Relaxed structures: Fm-3m Ar(100) on Fm-3m LiCl(100)

1 cell of Ar(100) on 1 of LiCl(100), with [01-1] along [011]; the film is strained by −1.8% and −1.8% in the plane and +3.0% along its normal. The learned potential PET-MAD placed the film on the substrate, for up to three pairs of terminations. DFT then relaxed up to 6 Å on each side of the interface, with the rest of the substrate held and the rest of the film rigid, and the same atoms of each slab alone.

The interface (Ar7Cl8Li8), relaxed in r2SCAN+rVV10:
23
Lattice="3.5939 0 0 0 3.5939 0 0 0 51.84" pbc="T T F"
Cl 0.003 3.591 6.771
Li 1.8 1.8 6.947
Li 0.009 0.006 9.312
Cl 1.797 1.794 9.378
Cl 0 0 11.896
Li 1.797 1.797 11.896
Li 0 0 14.438
Cl 1.797 1.797 14.438
Cl 0 0 16.979
Li 1.797 1.797 16.979
Li 0 0 19.52
Cl 1.797 1.797 19.52
Cl 3.592 0.005 22.07
Li 1.794 1.802 22.131
Li 3.591 0.008 24.516
Cl 1.794 1.805 24.691
Ar 3.564 0.042 28.248
Ar 1.849 1.859 31.125
Ar 0.241 0.081 33.953
Ar 2.038 1.878 36.619
Ar 0.241 0.081 39.285
Ar 2.019 1.873 42.123
Ar 0.182 0.075 44.897

The strained slab of Fm-3m Ar(100) alone (Ar7), relaxed in r2SCAN+rVV10:
7
Lattice="3.5939 0 0 0 3.5939 0 0 0 30.24" pbc="T T F"
Ar 0.274 0.108 6.843
Ar 2.1 1.902 9.644
Ar 0.336 0.084 12.453
Ar 2.133 1.881 15.12
Ar 0.336 0.084 17.786
Ar 2.115 1.876 20.624
Ar 0.278 0.078 23.397
